Relaxed structures: Pnma IrGe(011) on P21/c MoO2(10-1)

2 cells of IrGe(011) on 3 of MoO2(10-1), with [100] along [101]; the film is strained by +1.5% and +0.2% in the plane and −0.6% along its normal. The learned potential PET-MAD placed the film on the substrate, for up to three pairs of terminations. DFT then relaxed up to 6 Å on each side of the interface, with the rest of the substrate held and the rest of the film rigid, and the same atoms of each slab alone.

The interface (32 Ge, 32 Ir, 30 Mo and 60 O atoms), relaxed in r2SCAN+rVV10:
154
Lattice="0 5.5687 0 -14.5955 0 0 0 0 38.4" pbc="T T F"
O -12.093 3.88 7.089
O -7.228 3.88 7.089
O -2.363 3.88 7.089
O -11.591 1.195 7.387
O -6.726 1.195 7.387
O -1.861 1.195 7.387
Mo -12.15 5.237 8.408
Mo -7.285 5.237 8.408
Mo -2.42 5.237 8.408
Mo -12.094 2.646 8.554
Mo -7.229 2.646 8.554
Mo -2.364 2.646 8.554
O -13.25 1.166 9.28
O -8.385 1.166 9.28
O -3.52 1.166 9.28
O -13.294 3.983 9.444
O -8.429 3.983 9.444
O -3.564 3.983 9.444
O -10.809 5.324 9.705
O -5.944 5.324 9.705
O -1.079 5.324 9.705
O -10.729 2.633 9.83
O -5.864 2.633 9.83
O -0.999 2.633 9.83
Mo -14.585 1.041 10.815
Mo -9.72 1.041 10.815
Mo -4.855 1.041 10.815
Mo -9.771 4.136 10.936
Mo -4.906 4.136 10.936
Mo -0.041 4.136 10.936
O -13.626 2.561 11.794
O -8.761 2.561 11.794
O -3.896 2.561 11.794
O -13.513 5.424 11.954
O -8.648 5.424 11.954
O -3.783 5.424 11.954
O -11.107 1.197 12.133
O -6.242 1.197 12.133
O -1.377 1.197 12.133
O -11.195 4.048 12.291
O -6.33 4.048 12.291
O -1.464 4.048 12.291
Mo -12.201 2.472 13.194
Mo -7.336 2.472 13.194
Mo -2.471 2.472 13.194
Mo -12.125 0.005 13.357
Mo -7.26 0.005 13.357
Mo -2.395 0.005 13.357
O -13.166 3.997 14.194
O -8.289 4.003 14.249
O -3.405 3.988 14.152
O -3.531 1.288 14.325
O -13.278 1.294 14.358
O -8.392 1.291 14.397
O -10.85 2.641 14.625
O -5.93 2.617 14.557
O -1.109 2.625 14.634
O -5.809 5.502 14.691
O -10.743 5.5 14.776
O -1.012 5.498 14.775
Mo -14.559 3.927 15.642
Mo -4.757 3.903 15.555
Mo -4.843 1.444 15.723
Mo -9.748 3.92 15.672
Mo -0.032 1.44 15.816
Mo -9.822 1.467 15.822
O -13.533 5.437 16.538
O -3.746 5.404 16.485
O -3.617 2.704 16.639
O -8.705 5.441 16.633
O -13.387 2.767 16.697
O -8.595 2.735 16.814
O -6.114 4.133 16.906
O -11.133 1.398 17.239
O -6.174 1.39 17.195
O -1.224 4.047 17.151
O -11.006 4.093 17.203
O -1.383 1.323 17.291
Mo -7.324 5.391 17.868
Mo -2.534 5.293 18.021
Mo -7.202 2.991 18.054
Mo -12.305 5.328 18.147
Mo -12.259 2.9 18.242
Mo -2.473 2.911 18.232
O -3.699 1.234 18.73
O -13.559 1.336 18.671
O -3.842 4.1 18.845
O -7.905 1.346 19.017
O -13.597 4.169 19.058
O -8.092 4.268 19.244
Ge -10.827 0.629 20.256
Ge -14.427 1.32 20.293
Ge -3.715 0.74 20.481
Ge -7.338 1.27 20.77
Ir -12.928 4.957 20.925
Ir -1.936 2.478 20.989
Ir -1.551 5.208 20.988
Ir -12.414 2.212 21.418
Ir -9.463 2.339 21.428
Ir -5.691 5.106 21.355
Ir -5.242 2.38 21.493
Ir -8.903 5.089 21.472
Ge -14.548 3.508 22.121
Ge -3.528 4.042 22.133
Ge -7.335 3.406 22.317
Ge -11.01 4.072 22.274
Ge -12.749 0.51 23.218
Ge -1.79 1.102 23.165
Ge -5.449 0.69 23.436
Ge -9.159 1.093 23.425
Ir -3.741 2.309 24.145
Ir -14.377 2.26 24.249
Ir -11.194 2.262 24.222
Ir -7.486 5.054 24.25
Ir -0.217 5.061 24.194
Ir -3.382 5.066 24.393
Ir -7.114 2.288 24.525
Ir -10.82 5.048 24.527
Ge -1.768 3.341 25.311
Ge -9.2 3.37 25.345
Ge -12.847 3.92 25.335
Ge -5.433 3.966 25.325
Ge -14.549 0.571 26.411
Ge -7.251 0.571 26.411
Ge -10.899 1.208 26.401
Ge -3.601 1.208 26.401
Ir -12.949 2.267 27.273
Ir -5.652 2.267 27.273
Ir -9.302 5.081 27.282
Ir -2.005 5.081 27.282
Ir -8.885 2.285 27.524
Ir -1.588 2.285 27.524
Ir -12.534 5.058 27.52
Ir -5.237 5.058 27.52
Ge -10.927 3.403 28.387
Ge -3.629 3.403 28.387
Ge -14.574 3.941 28.391
Ge -7.277 3.941 28.391
Ge -9.029 0.587 29.514
Ge -1.732 0.587 29.514
Ge -12.68 1.196 29.506
Ge -5.383 1.196 29.506
Ir -7.477 2.327 30.363
Ir -0.179 2.327 30.363
Ir -11.128 5.022 30.356
Ir -3.83 5.022 30.356
Ir -10.6 2.258 30.513
Ir -3.302 2.258 30.513
Ir -14.243 5.088 30.513
Ir -6.946 5.088 30.513
Ge -12.695 3.292 31.238
Ge -5.398 3.292 31.238
Ge -9.051 4.056 31.235
Ge -1.754 4.056 31.235

The strained slab of Pnma IrGe(011) alone (32 Ge and 32 Ir atoms), relaxed in r2SCAN+rVV10:
64
Lattice="0 5.5687 0 -14.5955 0 0 0 0 24" pbc="T T F"
Ge -10.767 0.594 6.646
Ge -3.47 0.594 6.645
Ge -14.416 1.272 6.645
Ge -7.119 1.272 6.645
Ir -9.196 2.369 7.322
Ir -1.899 2.369 7.322
Ir -12.846 5.065 7.322
Ir -5.548 5.065 7.322
Ir -12.355 2.282 7.505
Ir -5.057 2.282 7.505
Ir -8.705 5.152 7.506
Ir -1.407 5.152 7.506
Ge -14.43 3.434 8.341
Ge -7.132 3.434 8.34
Ge -10.782 4 8.337
Ge -3.484 4 8.337
Ge -12.631 0.648 9.456
Ge -5.333 0.648 9.456
Ge -8.981 1.218 9.456
Ge -1.683 1.218 9.456
Ir -11.026 2.326 10.345
Ir -3.728 2.326 10.345
Ir -7.378 5.109 10.349
Ir -0.08 5.109 10.349
Ir -14.254 2.326 10.563
Ir -6.956 2.326 10.563
Ir -10.602 5.108 10.559
Ir -3.304 5.108 10.559
Ge -9.005 3.413 11.459
Ge -1.707 3.413 11.459
Ge -12.653 4.023 11.454
Ge -5.355 4.023 11.454
Ge -14.415 0.613 12.546
Ge -7.117 0.613 12.546
Ge -10.765 1.249 12.537
Ge -3.468 1.249 12.537
Ir -12.816 2.309 13.408
Ir -5.518 2.309 13.408
Ir -9.169 5.122 13.417
Ir -1.871 5.122 13.417
Ir -8.752 2.327 13.659
Ir -1.454 2.327 13.659
Ir -12.401 5.099 13.655
Ir -5.103 5.099 13.655
Ge -10.793 3.445 14.523
Ge -3.496 3.445 14.523
Ge -14.441 3.983 14.526
Ge -7.143 3.983 14.526
Ge -8.896 0.629 15.649
Ge -1.598 0.629 15.649
Ge -12.547 1.237 15.642
Ge -5.249 1.237 15.642
Ir -7.343 2.368 16.498
Ir -0.045 2.368 16.498
Ir -10.994 5.063 16.492
Ir -3.696 5.063 16.492
Ir -10.466 2.3 16.648
Ir -3.169 2.3 16.648
Ir -14.11 5.13 16.648
Ir -6.812 5.13 16.648
Ge -12.562 3.334 17.373
Ge -5.264 3.334 17.373
Ge -8.918 4.098 17.37
Ge -1.62 4.098 17.37
